Relaxed surfaces of HfTi2O6 (I41/amd)

Miller indices refer to the conventional cell with roughly a = 3.9 Å, c = 29.2 Å. A slab's termination, or an adsorbate's site, needn't be the most stable one. Unless it was free, the lattice is the bulk crystal's, which may come from another functional.

A (102) slab (12 Hf, 72 O and 24 Ti atoms), relaxed in r2SCAN+rVV10 with the first 42 atoms held:
108
Lattice="3.8485 0 0 0 30.6034 0 0 0 27.164" pbc="T T F"
O 0 0.154 11.625
O 0 23.106 11.625
Ti 1.924 15.836 11.724
Ti 1.924 23.486 11.724
O 0 8.524 11.812
O 0 16.175 11.812
O 1.924 17.724 12.214
O 1.924 25.374 12.214
Ti 0 10.412 12.303
Ti 0 18.063 12.303
O 1.924 3.142 12.401
O 1.924 10.792 12.401
O 0 12.332 12.802
O 0 19.983 12.802
Hf 1.924 5.231 12.944
Hf 1.924 12.882 12.944
O 0 5.781 13.087
O 0 28.733 13.087
O 1.924 7.32 13.487
O 1.924 14.971 13.487
Ti 0 0.05 13.586
Ti 0 7.701 13.586
O 1.924 0.389 13.674
O 1.924 23.342 13.674
O 0 1.938 14.077
O 0 9.589 14.077
Ti 1.924 2.277 14.165
Ti 1.924 25.23 14.165
O 0 17.959 14.264
O 0 25.61 14.264
O 1.924 4.198 14.664
O 1.924 27.15 14.664
Hf 0 20.049 14.807
Hf 0 27.7 14.807
O 1.924 12.947 14.95
O 1.924 20.598 14.95
O 0 22.138 15.35
O 0 29.789 15.35
Ti 1.924 14.868 15.449
Ti 1.924 22.519 15.449
O 0 7.556 15.537
O 0 15.207 15.537
O 1.924 15.087 7.431
O 0 17.184 7.932
Ti 1.924 16.742 8.121
O 0 9.585 8.157
O 1.924 18.775 8.345
O 1.924 11.78 8.517
O 1.924 4.189 8.702
Ti 0 11.313 8.741
Ti 0 19.08 8.735
O 0 6.734 8.929
O 0 13.326 8.985
O 0 20.845 8.977
Hf 1.924 13.912 9.064
Hf 1.924 6.092 9.195
O 0 29.856 9.308
Ti 0 8.62 9.735
O 1.924 1.371 9.79
O 1.924 8.211 9.779
O 1.924 15.997 9.782
Ti 0 0.904 9.994
O 1.924 24.381 10.018
O 0 2.923 10.32
Ti 1.924 3.255 10.301
O 0 26.584 10.32
O 0 10.597 10.38
O 0 18.881 10.545
Ti 1.924 26.074 10.53
O 1.924 5.3 10.933
O 1.924 28.113 10.934
Hf 0 21.04 10.987
Hf 0 28.679 10.958
O 1.924 13.914 11.159
O 1.924 21.562 11.213
O 1.924 16.77 15.929
O 1.924 24.384 15.993
O 1.924 2.156 16.099
Ti 0 9.542 16.146
O 1.924 9.968 16.101
Ti 0 17.053 16.107
O 0 19.156 16.615
Hf 1.924 12.113 16.702
Hf 1.924 4.245 16.775
O 0 4.827 16.842
O 0 27.604 16.818
O 0 11.455 16.941
O 1.924 13.997 17.141
Ti 0 6.851 17.169
O 1.924 6.358 17.393
O 1.924 22.275 17.369
O 1.924 29.984 17.442
Ti 0 29.649 17.452
Ti 1.924 1.404 17.73
O 0 8.584 17.738
O 0 0.937 17.943
O 0 17.055 17.96
Ti 1.924 24.243 18.025
O 0 24.652 18.021
O 1.924 3.057 18.419
Hf 0 18.933 18.521
Hf 0 26.798 18.549
O 1.924 26.145 18.818
Ti 1.924 21.542 19.001
O 0 28.7 19.049
O 1.924 19.373 19.081
O 0 21.086 19.107
O 1.924 23.229 19.617
